Relaxed structures from a DFT study of these cases:
- (1-ethyl-1,4-cyclohexadiene)(ethylbenzene)ruthenium adsorbed on amorphous WO3 with 4.1 OH per nm² (a model of tungsten's native oxide)
- the reaction O-H* + Ru(PhEt)(Et-chd) → O-Ru(Et-chd)(PhEt·H)* (Ru(PhEt)(Et-chd) = (1-ethyl-1,4-cyclohexadiene)(ethylbenzene)ruthenium) on amorphous WO3 with 4.1 OH per nm² (a model of tungsten's native oxide)
- the reaction Ru(PhEt)(Et-chd) → Ru(PhEt)* + Et-chd (Ru(PhEt)(Et-chd) = (1-ethyl-1,4-cyclohexadiene)(ethylbenzene)ruthenium) on amorphous WO3 with 4.1 OH per nm² (a model of tungsten's native oxide)
- the reaction O-H* + Ru(PhEt)(Et-chd) → O-Ru(PhEt)(Et-chd·H)* (Ru(PhEt)(Et-chd) = (1-ethyl-1,4-cyclohexadiene)(ethylbenzene)ruthenium) on amorphous WO3 with 4.1 OH per nm² (a model of tungsten's native oxide)
- the reaction Ru(PhEt)(Et-chd) → C16H21Ru* + H* (by C-H scission; Ru(PhEt)(Et-chd) = (1-ethyl-1,4-cyclohexadiene)(ethylbenzene)ruthenium) on amorphous WO3 with 4.1 OH per nm² (a model of tungsten's native oxide)

They can include metastable forms and reference structures, such as a clean host or a free molecule. Learned potentials proposed many of the starting structures, and made any amorphous part.

A slab (C8H16O75RuW24), relaxed in r2SCAN+rVV10 with the first 41 atoms held:
124
Lattice="13 0 0 -6.5 11.2583 0 0 0 35" pbc="T T F"
O 9.265 6.312 6
O 4.03 7.802 6.834
O 5.083 1.396 6.901
O 6.802 7.093 6.996
W 8.525 6.497 7.505
O 9.619 2.319 7.848
W 5.19 7.299 7.954
O -4.59 11.031 8.09
O 8.461 4.839 8.161
O -3.351 7.589 8.39
W 5.209 1.922 8.495
O -0.436 8.037 8.541
O 4.078 3.421 8.591
O 6.772 2.964 8.651
O 0 2.267 8.779
O 4.562 5.848 8.786
O 1.914 5.646 9.039
W 8.707 3.062 9.056
O 5.324 8.605 9.173
O 6.236 0.538 9.312
O -2.498 9.727 9.434
O 3.776 1.086 9.534
O 7.17 6.813 9.628
W -1.751 8.041 9.59
W 3.143 4.679 9.686
W -3.952 10.958 9.659
O -5.116 9.355 10.006
O -2.032 6.262 10.066
O 8.383 1.628 10.191
O 9.856 3.882 10.182
O 2.038 3.284 10.321
W 0.402 2.379 10.408
O 1.269 0.734 10.642
W 6.707 8.163 10.662
O -0.513 4.042 10.75
W 7.045 0.512 11.014
O 11.819 1.503 11.228
O 2.555 7.682 11.188
O 1.342 10.29 11.179
O 3.686 5.254 11.291
O -0.996 8.367 11.286
W -1.942 4.985 11.426
O 5.721 9.838 11.382
O 5.369 0.122 11.724
O 5.262 7.305 11.66
O -3.525 10.388 11.751
O 9.33 5.623 12.111
O 7.774 7.784 12.176
W 5.143 11.251 12.261
O -0.981 6.107 12.441
W 3.577 7.028 12.356
O 7.147 1.67 12.507
O 3.277 1.717 12.555
O 3.486 10.962 12.73
O 10.711 3.644 12.784
W 3.869 0.158 12.895
O 0.588 2.912 13.019
W -0.736 8.145 13.184
W 8.728 6.743 13.421
O 0.95 8.679 13.368
O 2.412 5.968 13.519
O -2.701 7.557 13.529
O 3.54 8.415 13.6
O -1.477 9.648 13.664
O 6.106 11.256 13.742
O 7.227 5.747 14.026
O 8.538 2.802 14.205
O 4.684 5.808 14.155
O 5.247 0.86 14.253
O 7.894 0.005 14.422
W 6.787 1.765 14.359
O -3.839 10.979 14.404
W 10.163 3.448 14.498
W 2.451 9.78 14.486
O 6.054 3.37 14.574
O 10.889 1.734 14.719
W 0.665 3.291 14.698
O -0.557 7.097 14.841
O 2.57 3.503 14.915
O 9.629 5.261 14.938
H -1.327 6.509 14.922
O 8.177 8.198 14.851
O -0.965 4.064 15.021
W 3.094 5.31 15.155
H 0.5 5.916 15.321
W 6.107 5.336 15.449
O 3.928 10.492 15.362
W -4.67 9.842 15.54
O 0.403 1.771 15.622
O 1.093 5.147 15.561
W 11.825 0.467 15.79
O 1.807 8.983 15.875
H 2.35 7.566 16.214
O 6.71 10.379 16.181
O 7.173 1.722 16.263
O 4.475 4.674 16.266
O 2.93 6.751 16.276
O 6.258 6.769 16.36
O 9.827 3.242 16.533
H 7.458 3.42 16.537
H 7.799 1.055 16.564
O 7.419 4.41 16.596
H -2.502 7.823 16.768
O -3.659 9.738 16.912
H 10.413 2.667 17.052
Ru 9.398 5.139 17.118
O 11.34 0.986 17.35
H -0.832 6.045 17.333
C -2.746 7.077 17.512
C -1.795 6.067 17.826
H 8.222 7.778 17.772
C -4.038 7.055 18.077
C -2.181 5.02 18.695
H 6.488 6.321 18.69
H -1.514 4.176 18.837
C 8.568 5.988 18.933
C 9.514 4.98 19.258
C 7.163 5.905 19.439
H 6.889 4.857 19.582
H 9.202 4.121 19.839
H 7.282 7.729 20.617
C 7.03 6.676 20.756
H 6.005 6.62 21.121
H 7.69 6.269 21.524

A slab (C16H28O75RuW24), relaxed in r2SCAN+rVV10 with the first 41 atoms held:
144
Lattice="13 0 0 -6.5 11.2583 0 0 0 35" pbc="T T F"
O 9.265 6.312 6
O 4.03 7.802 6.834
O 5.082 1.396 6.901
O 6.802 7.093 6.996
W 8.525 6.497 7.505
O 9.619 2.319 7.848
W 5.19 7.299 7.954
O -4.59 11.031 8.09
O 8.461 4.839 8.161
O -3.351 7.589 8.39
W 5.209 1.922 8.495
O -0.436 8.037 8.542
O 4.078 3.421 8.591
O 6.772 2.964 8.651
O 0 2.267 8.779
O 4.562 5.848 8.786
O 1.914 5.646 9.039
W 8.707 3.062 9.056
O 5.324 8.605 9.173
O 6.236 0.538 9.312
O -2.498 9.728 9.434
O 3.776 1.086 9.534
O 7.17 6.813 9.628
W -1.751 8.041 9.59
W 3.144 4.679 9.686
W -3.952 10.958 9.659
O -5.116 9.355 10.006
O -2.032 6.262 10.066
O 8.383 1.628 10.191
O 9.856 3.882 10.182
O 2.038 3.284 10.321
W 0.402 2.379 10.408
O 1.269 0.734 10.642
O -0.513 4.042 10.75
W 6.707 8.163 10.662
W 7.045 0.512 11.014
O 11.819 1.503 11.228
O 2.555 7.682 11.188
O 1.342 10.29 11.179
O 3.686 5.254 11.292
O -0.996 8.367 11.286
O 5.687 9.825 11.353
W -1.946 4.905 11.49
O 5.245 7.299 11.633
O 5.391 0.173 11.758
O -3.484 10.396 11.782
O 9.203 5.724 11.953
O 7.706 7.879 12.208
W 5.08 11.244 12.205
O -1.003 6.108 12.437
W 3.574 7.043 12.373
O 7.274 1.678 12.519
O 3.235 1.691 12.602
O 3.419 11 12.695
O 10.634 3.776 12.831
W 3.886 0.161 12.945
O 0.524 2.734 12.917
W -0.717 8.187 13.148
W 8.797 6.775 13.33
O -2.712 7.731 13.255
O 1.016 8.803 13.291
O 2.287 6.046 13.515
O 3.571 8.459 13.57
O 12.523 0.073 13.682
O -1.377 9.688 13.74
O 7.21 5.915 14.013
O 4.58 5.851 14.061
O 5.311 0.959 14.205
W 6.806 1.933 14.317
O 6.079 3.517 14.336
W 2.339 9.792 14.388
O 7.94 0.064 14.471
O 8.631 2.913 14.507
O 2.523 3.534 14.523
O 9.667 5.519 14.538
O -3.699 10.938 14.518
W 0.671 3.183 14.587
H -0.722 6.19 14.579
O -0.497 7.13 14.703
O -0.866 4.175 14.846
W 10.15 3.754 14.925
O -4.63 8.146 14.906
O 10.92 1.879 15.063
W 2.992 5.304 15.095
O 3.952 10.469 15.29
W 6.029 5.531 15.37
O 0.455 1.714 15.565
W -4.577 9.778 15.606
W 11.773 0.408 15.722
O 1.78 9.03 15.83
O 1.224 4.728 15.975
O 6.739 10.339 15.966
O 4.375 4.683 16.124
H 2.218 7.604 16.11
O 6.975 1.801 16.245
H -2.095 6.467 16.23
O 2.741 6.751 16.184
O 6.022 6.999 16.229
H 0.595 5.404 16.256
H 7.384 1.008 16.605
H 7.145 3.582 16.571
O 7.053 4.556 16.593
O 10.045 3.996 16.663
H 8.555 6.321 16.879
O -3.73 9.692 17.086
C -2.277 6.828 17.233
H -2.041 7.901 17.245
O 11.555 0.567 17.404
C -3.709 6.559 17.632
H 9.399 1.718 17.744
H -0.541 5.605 18.072
H 6.901 8.653 18.198
C -1.508 6.054 18.274
H 7.328 2.882 18.49
H 6.851 6.244 18.725
C 9.339 1.952 18.807
H 11.545 2.252 18.806
Ru 9.905 4.662 18.771
C 8.896 6.811 18.926
C 8.252 2.958 19.047
C 10.618 2.619 19.229
C 6.947 8.34 19.239
H 9.161 0.995 19.325
C 7.462 6.901 19.349
C -1.913 6.293 19.596
H -2.701 8.335 19.592
H 5.939 8.412 19.652
C -3.006 7.308 19.842
H 7.59 9.04 19.777
C 8.284 3.818 20.125
C 10.702 3.409 20.381
H -0.195 3.754 20.37
H 7.41 4.411 20.365
H -1.276 6.003 20.419
H 7.367 6.571 20.389
C 9.508 4.084 20.807
H -3.33 7.295 20.885
C -0.992 3.581 21.1
H -0.591 1.457 21.277
H 9.532 4.753 21.659
H -1.031 4.452 21.758
C -0.672 2.332 21.923
H 0.27 2.454 22.458
H 11.543 2.136 22.656

A slab (C16H28O75RuW24), relaxed in r2SCAN+rVV10 with the first 41 atoms held:
144
Lattice="13 0 0 -6.5 11.2583 0 0 0 35" pbc="T T F"
O 9.265 6.312 6
O 4.03 7.802 6.834
O 5.083 1.396 6.901
O 6.802 7.093 6.996
W 8.525 6.497 7.505
O 9.619 2.319 7.848
W 5.19 7.299 7.954
O -4.59 11.031 8.09
O 8.461 4.839 8.161
O -3.351 7.589 8.39
W 5.209 1.922 8.495
O -0.436 8.037 8.541
O 4.078 3.421 8.591
O 6.772 2.964 8.651
O 0 2.267 8.779
O 4.562 5.848 8.786
O 1.914 5.646 9.039
W 8.707 3.062 9.056
O 5.324 8.605 9.173
O 6.236 0.538 9.312
O -2.498 9.727 9.434
O 3.776 1.086 9.534
O 7.17 6.813 9.628
W -1.751 8.041 9.59
W 3.143 4.679 9.686
W -3.952 10.958 9.659
O -5.116 9.355 10.006
O -2.032 6.262 10.066
O 8.383 1.628 10.191
O 9.856 3.882 10.182
O 2.038 3.284 10.321
W 0.402 2.379 10.408
O 1.269 0.734 10.642
W 6.707 8.163 10.662
O -0.513 4.042 10.75
W 7.045 0.512 11.014
O 11.819 1.503 11.228
O 2.555 7.682 11.188
O 1.342 10.29 11.179
O 3.686 5.254 11.291
O -0.996 8.367 11.286
O 5.69 9.832 11.353
W -1.944 4.903 11.491
O 5.253 7.294 11.631
O 5.371 0.194 11.739
O -3.502 10.416 11.787
O 9.203 5.72 11.988
O 7.703 7.867 12.209
W 5.085 11.244 12.209
W 3.578 7.031 12.36
O 7.237 1.674 12.511
O -1.011 6.117 12.459
O 3.237 1.696 12.677
O 3.432 10.978 12.682
O 10.646 3.752 12.782
O 0.584 2.861 12.912
W 3.894 0.152 12.957
W -0.751 8.138 13.157
O -2.737 7.722 13.317
W 8.763 6.759 13.358
O 0.994 8.654 13.379
O 2.34 5.999 13.471
O 3.57 8.438 13.579
O -1.373 9.692 13.642
O 12.521 0.037 13.712
O 7.203 5.867 14.022
O 4.605 5.825 14.085
O 5.328 0.918 14.236
W 6.803 1.931 14.324
O 8.584 2.915 14.339
O 7.951 0.008 14.431
O 6.022 3.488 14.386
W 2.336 9.734 14.416
O -3.678 10.887 14.543
W 0.649 3.259 14.593
O 9.668 5.533 14.613
O 2.532 3.495 14.798
O -0.661 7.166 14.838
W 10.072 3.732 14.924
O -0.988 4.033 14.9
O 8.286 8.138 14.895
O 10.824 1.783 14.964
H -1.459 6.634 14.997
W 3.032 5.309 15.1
O 3.958 10.409 15.312
W 6.056 5.498 15.43
H 0.414 5.836 15.374
O 0.378 1.751 15.515
O 1.039 5.085 15.529
W 11.756 0.419 15.649
W -4.595 9.753 15.628
O 1.774 9.019 15.881
O 6.745 10.375 16.021
O 7.102 1.815 16.233
O 4.401 4.704 16.185
O 2.843 6.748 16.232
O 6.026 6.999 16.234
H 2.227 7.525 16.183
H 7.773 1.203 16.549
H 7.249 3.583 16.639
O 9.875 3.703 16.624
O 7.115 4.556 16.626
O -3.755 9.6 17.105
O 11.549 0.63 17.374
H 4.694 8.732 17.369
H 0.872 1.89 17.737
H 2.662 10.113 17.683
H -1.218 2.922 17.944
H 6.909 8.057 18.271
C 4.451 9.105 18.358
C 3.275 9.895 18.547
C 0.607 2.041 18.781
H 5.333 6.172 18.785
H 9.432 2.343 18.943
C -0.746 2.777 18.915
H 1.421 2.633 19.218
H -0.587 3.778 19.336
H 6.981 5.822 19.298
C 6.498 7.933 19.274
H -5.192 11.233 19.251
Ru 5.02 11.163 19.301
C 5.306 8.824 19.426
C 0.556 0.72 19.5
H 10.189 4.615 19.471
C 6.12 6.464 19.482
C 2.926 10.422 19.793
C 11.339 2.002 19.852
C 9.913 2.502 19.914
H 2.025 11.008 19.91
H 7.273 8.231 19.986
C 9.801 3.987 20.274
H 8.756 4.26 20.432
H 5.76 6.287 20.499
H 9.36 1.913 20.655
C 4.999 9.456 20.667
C -0.051 0.674 20.763
C 3.827 10.241 20.872
C -0.916 1.836 21.174
H 10.35 4.218 21.191
H -0.353 2.727 21.502
H 5.683 9.314 21.495
H -6.243 11.186 21.487
H 3.622 10.667 21.845
H 11.411 1.549 21.986

A slab (C16H28O75RuW24), relaxed in r2SCAN+rVV10 with the first 41 atoms held:
144
Lattice="13 0 0 -6.5 11.2583 0 0 0 35" pbc="T T F"
O 9.265 6.312 6
O 4.03 7.802 6.834
O 5.082 1.396 6.901
O 6.802 7.093 6.996
W 8.525 6.497 7.505
O 9.619 2.319 7.848
W 5.19 7.299 7.954
O -4.59 11.031 8.09
O 8.461 4.839 8.161
O -3.351 7.589 8.39
W 5.209 1.922 8.495
O -0.436 8.037 8.541
O 4.078 3.421 8.591
O 6.772 2.964 8.651
O 0 2.267 8.779
O 4.562 5.848 8.786
O 1.914 5.646 9.039
W 8.707 3.062 9.056
O 5.324 8.605 9.173
O 6.236 0.538 9.312
O -2.498 9.728 9.434
O 3.776 1.086 9.534
O 7.17 6.813 9.628
W -1.751 8.041 9.59
W 3.144 4.679 9.686
W -3.952 10.958 9.659
O -5.116 9.355 10.006
O -2.032 6.262 10.066
O 8.383 1.628 10.191
O 9.856 3.882 10.182
O 2.038 3.284 10.321
W 0.402 2.379 10.408
O 1.269 0.734 10.642
O -0.513 4.042 10.75
W 6.707 8.163 10.662
W 7.045 0.512 11.014
O 11.819 1.503 11.228
O 2.555 7.682 11.188
O 1.342 10.29 11.179
O 3.686 5.254 11.291
O -0.996 8.367 11.286
O 5.691 9.83 11.347
W -1.949 4.9 11.491
O 5.257 7.288 11.627
O 5.381 0.203 11.757
O -3.492 10.426 11.797
O 9.201 5.738 11.986
O 7.704 7.877 12.212
W 5.092 11.243 12.206
W 3.581 7.035 12.359
O 7.244 1.7 12.493
O -1.019 6.112 12.463
O 3.249 1.702 12.687
O 3.439 10.981 12.672
O 10.601 3.755 12.778
O 0.599 2.846 12.895
W 3.901 0.157 12.972
W -0.748 8.136 13.158
O -2.735 7.725 13.34
W 8.76 6.77 13.358
O 0.997 8.63 13.368
O 2.344 5.998 13.469
O 3.58 8.444 13.567
O -1.361 9.695 13.646
O 12.529 0.034 13.709
O 7.208 5.88 14.031
O 4.607 5.856 14.101
O 5.339 0.937 14.257
W 6.805 1.977 14.298
O 6.01 3.527 14.282
W 2.332 9.736 14.404
O 1.425 11.24 14.375
O 8.555 2.897 14.485
W 0.658 3.265 14.572
O 9.656 5.526 14.614
O -3.677 10.898 14.556
O 2.538 3.501 14.78
O -0.977 4.057 14.845
O -0.651 7.166 14.842
O 10.837 1.806 14.917
W 10.095 3.742 14.947
O 8.268 8.161 14.889
H -1.455 6.648 15.011
W 3.033 5.316 15.099
O 3.949 10.434 15.298
W 6.058 5.492 15.432
H 0.418 5.836 15.375
O 0.376 1.773 15.512
O 1.043 5.084 15.528
W 11.746 0.44 15.635
W -4.611 9.769 15.633
O 1.775 9.019 15.871
O 6.736 10.406 16.037
O 7.017 1.783 16.236
O 4.4 4.689 16.174
O 2.84 6.749 16.24
H 2.234 7.537 16.179
O 6.048 6.975 16.268
H 6.401 1.168 16.647
H 7.149 3.515 16.639
O 7.088 4.498 16.612
O 10.008 3.76 16.651
O -3.764 9.61 17.106
O 11.51 0.682 17.349
H 4.119 8.906 17.376
H 2.396 10.686 17.553
H 1 1.539 17.717
H -0.893 2.901 17.947
C 3.896 9.338 18.345
H 4.331 6.369 18.504
H 6.23 7.978 18.455
C 2.892 10.349 18.454
C 0.759 1.711 18.764
C -0.438 2.679 18.913
H 9.71 2.798 19.009
H 1.66 2.138 19.221
H -5.439 10.797 19.18
Ru 11.304 0.003 19.279
H -0.094 3.636 19.326
H 5.775 5.688 19.25
C 5.009 6.458 19.353
C 5.655 7.846 19.374
C 0.469 0.406 19.46
H -2.076 4.867 19.544
C 4.628 8.932 19.464
H 8.34 0.489 19.717
C 2.597 10.977 19.668
C 11.537 2.08 19.864
C 10.237 2.847 19.967
H 6.35 7.932 20.214
C 10.427 4.319 20.344
H 4.443 6.269 20.269
H 9.46 4.796 20.515
C -0.119 0.45 20.731
H 9.599 2.367 20.719
C 4.376 9.634 20.681
C 3.38 10.643 20.804
C -0.738 1.751 21.17
H -1.979 4.427 21.256
H 6.546 10.899 21.434
H -0.009 2.511 21.498
H 4.975 9.385 21.549
H 3.214 11.13 21.756
H 11.558 1.587 21.991

A slab (C16H28O75RuW24, net moment 0.9 μB), relaxed in r2SCAN+rVV10 with the first 41 atoms held:
144
Lattice="13 0 0 -6.5 11.2583 0 0 0 35" pbc="T T F"
O 9.265 6.312 6
O 4.03 7.802 6.834
O 5.083 1.396 6.901
O 6.802 7.093 6.996
W 8.525 6.497 7.505
O 9.619 2.319 7.848
W 5.19 7.299 7.954
O -4.59 11.031 8.09
O 8.461 4.839 8.161
O -3.351 7.589 8.39
W 5.209 1.922 8.495
O -0.436 8.037 8.541
O 4.078 3.421 8.591
O 6.772 2.964 8.651
O 0 2.267 8.779
O 4.562 5.848 8.786
O 1.914 5.646 9.039
W 8.707 3.062 9.056
O 5.324 8.605 9.173
O 6.236 0.538 9.312
O -2.498 9.727 9.434
O 3.776 1.086 9.534
O 7.17 6.813 9.628
W -1.751 8.041 9.59
W 3.143 4.679 9.686
W -3.952 10.958 9.659
O -5.116 9.355 10.006
O -2.032 6.262 10.066
O 8.383 1.628 10.191
O 9.856 3.882 10.182
O 2.038 3.284 10.321
W 0.402 2.379 10.408
O 1.269 0.734 10.642
W 6.707 8.163 10.662
O -0.513 4.042 10.75
W 7.045 0.512 11.014
O 11.819 1.503 11.228
O 2.555 7.682 11.188
O 1.342 10.29 11.179
O 3.686 5.254 11.291
O -0.996 8.367 11.286
O 5.695 9.836 11.329
W -1.922 4.935 11.44
O 5.28 7.297 11.651
O 5.371 0.184 11.755
O -3.509 10.389 11.796
O 9.242 5.716 12.029
O 7.758 7.872 12.191
W 5.136 11.241 12.232
W 3.586 7.018 12.345
O -1 6.114 12.441
O 7.231 1.671 12.521
O 3.243 1.677 12.679
O 3.484 10.953 12.728
O 10.648 3.743 12.793
O 0.643 2.862 12.902
W 3.887 0.128 12.957
W -0.718 8.143 13.171
W 8.736 6.788 13.353
O 0.996 8.663 13.362
O 2.383 6.001 13.485
O -2.72 7.667 13.452
O 3.574 8.426 13.579
O -1.388 9.677 13.655
O 6.139 11.218 13.685
O 7.247 5.837 14.03
O 4.665 5.835 14.111
O 5.312 0.893 14.272
W 6.803 1.868 14.336
O 8.618 2.88 14.322
O 6.069 3.447 14.433
W 2.423 9.757 14.434
O 1.452 11.251 14.432
W 0.719 3.264 14.583
O -3.707 10.884 14.551
O 10.944 1.752 14.67
W 10.145 3.7 14.689
O 9.674 5.443 14.663
O 2.61 3.505 14.799
O -0.915 4.057 14.843
O -0.568 7.149 14.839
O 8.137 8.198 14.797
H -1.387 6.674 15.049
W 3.095 5.32 15.107
H 0.478 5.848 15.316
O 3.984 10.45 15.338
O 0.431 1.775 15.525
O 1.098 5.095 15.497
W 6.115 5.465 15.476
W -4.679 9.769 15.604
W 11.77 0.495 15.662
O 1.841 8.986 15.858
O 6.713 10.469 16.137
O 7.154 1.776 16.24
O 4.471 4.706 16.213
H 2.323 7.55 16.202
O 2.888 6.728 16.265
O 6.137 6.95 16.294
O 10.114 3.459 16.549
H 7.723 1.072 16.568
H 7.353 3.536 16.61
O 7.221 4.51 16.623
H 10.521 2.705 17.021
O -3.775 9.472 17.017
O 11.337 1.041 17.235
H 4.015 2.727 17.175
H 3.269 0.394 17.53
C 3.107 2.534 17.729
H 0.136 5.624 17.817
C 2.673 1.209 17.915
H -1.162 4.487 18.177
H 2.754 4.635 18.189
C 2.396 3.619 18.313
H 6.005 2.506 18.583
C -0.46 5.195 18.623
C 1.536 0.943 18.711
H -5.282 11.182 18.885
H 5.566 4.16 18.979
C 1.212 3.373 19.059
H -1.037 5.998 19.084
H 8.014 3.862 19.184
C 0.81 2.032 19.264
C 5.952 3.228 19.403
C 0.441 4.515 19.655
H -0.058 1.835 19.883
Ru 2.947 2.195 19.916
H 5.283 0.616 20.037
C 7.356 3.472 19.962
H 1.147 5.246 20.06
H 7.786 2.545 20.35
C 5.016 2.719 20.46
H -0.157 4.146 20.493
C 4.803 1.348 20.68
H 7.336 4.199 20.777
H 4.588 4.683 21.229
C 4.577 3.65 21.579
C 3.161 3.184 21.841
H -2.614 11.125 21.948
C 4.18 0.915 21.992
C 2.96 1.81 22.059
H 2.394 3.905 22.097
H 2.035 1.445 22.49
H 5.228 3.591 22.47
H 4.858 1.036 22.856

A slab (C16H28O75RuW24), relaxed in r2SCAN+rVV10 with the first 41 atoms held:
144
Lattice="13 0 0 -6.5 11.2583 0 0 0 35" pbc="T T F"
O 9.265 6.312 6
O 4.03 7.802 6.834
O 5.082 1.396 6.901
O 6.802 7.093 6.996
W 8.525 6.497 7.505
O 9.619 2.319 7.848
W 5.19 7.299 7.954
O -4.59 11.031 8.09
O 8.461 4.839 8.161
O -3.351 7.589 8.39
W 5.209 1.922 8.495
O -0.436 8.037 8.541
O 4.078 3.421 8.591
O 6.772 2.964 8.651
O 0 2.267 8.779
O 4.562 5.848 8.786
O 1.914 5.646 9.039
W 8.707 3.062 9.056
O 5.324 8.605 9.173
O 6.236 0.538 9.312
O -2.498 9.728 9.434
O 3.776 1.086 9.534
O 7.17 6.813 9.628
W -1.751 8.041 9.59
W 3.144 4.679 9.686
W -3.952 10.958 9.659
O -5.116 9.355 10.006
O -2.032 6.262 10.066
O 8.383 1.628 10.191
O 9.856 3.882 10.182
O 2.038 3.284 10.321
W 0.402 2.379 10.408
O 1.269 0.734 10.642
O -0.513 4.042 10.75
W 6.707 8.163 10.662
W 7.045 0.512 11.014
O 11.819 1.503 11.228
O 2.555 7.682 11.188
O 1.342 10.29 11.179
O 3.686 5.254 11.291
O -0.996 8.367 11.286
O 5.685 9.827 11.321
W -1.939 4.949 11.466
O 5.278 7.288 11.642
O 5.376 0.204 11.753
O -3.482 10.378 11.769
O 9.3 5.748 12.066
O 7.759 7.88 12.188
W 5.115 11.235 12.213
O -0.968 6.108 12.434
W 3.584 7.036 12.363
O 7.277 1.675 12.509
O 3.198 1.62 12.74
O 3.464 10.962 12.715
O 10.671 3.733 12.806
O 0.653 2.846 12.874
W 3.885 0.083 12.981
W -0.694 8.149 13.167
W 8.764 6.868 13.398
O -2.655 7.706 13.38
O 1.036 8.664 13.355
O 2.397 5.995 13.484
O 3.601 8.443 13.575
O -1.31 9.706 13.66
O 6.109 11.237 13.664
O 7.286 5.875 14.05
O 4.68 5.838 14.109
O 5.34 0.931 14.222
W 6.825 1.916 14.31
O 8.634 2.94 14.339
O 7.953 0.001 14.445
O 6.087 3.491 14.374
W 2.4 9.757 14.434
O -3.673 10.735 14.538
W 0.747 3.239 14.558
O 10.923 1.762 14.704
W 10.171 3.744 14.707
O 9.735 5.49 14.671
O 2.629 3.491 14.752
O -0.88 4.048 14.827
O -0.557 7.163 14.832
O -4.676 8.197 14.819
H -1.365 6.661 15.024
W 3.121 5.3 15.118
O 3.978 10.445 15.337
H 0.513 5.79 15.421
O 0.452 1.742 15.486
W 6.129 5.494 15.467
W 11.767 0.487 15.63
O 1.137 5.04 15.557
W -4.617 9.77 15.78
O 1.813 8.985 15.855
O 6.724 10.386 16.043
H 4.652 0.453 16.233
O 7.132 1.826 16.212
O 4.482 4.684 16.207
O 2.909 6.742 16.224
H 2.313 7.539 16.197
O 6.12 6.983 16.274
H 7.556 1.06 16.616
O 10.164 3.508 16.565
H 7.346 3.563 16.622
O 7.217 4.536 16.625
C 4.005 0.655 17.074
H 10.588 2.785 17.059
O 11.432 0.986 17.24
O -4.13 8.674 17.215
C -3.728 11.208 17.207
H 0.471 10.606 17.418
H -1.088 8.767 17.752
H 5.302 2.204 17.865
H -3.631 9.141 17.941
C 4.377 1.661 18.008
H 2.84 10.461 18.218
C 1.97 0.225 18.348
C 0.694 10.739 18.484
H -5.468 10.957 18.5
H 1.963 8.983 18.622
H 7.28 0.555 18.69
C -1.251 9.12 18.768
C 2.022 10.054 18.818
Ru -2.475 10.903 19.025
C 3.586 1.89 19.14
H -2.696 7.593 19.27
C -0.445 10.166 19.28
C 2.396 1.134 19.353
H -0.188 2.09 19.414
C -1.991 8.258 19.77
H 3.895 2.615 19.885
H 0.905 3.379 19.927
H 2.279 10.195 19.87
C 0.45 2.434 20.231
H -1.334 7.632 20.397
C 1.525 1.391 20.548
C -2.716 9.349 20.532
C -0.436 10.318 20.792
H 1.053 0.456 20.859
H -3.726 9.187 20.894
H -0.18 2.623 21.101
C -1.923 10.39 21.057
H 0.051 11.256 21.068
H 0.084 9.504 21.326
H 2.145 1.731 21.382
H -2.31 11.047 21.828
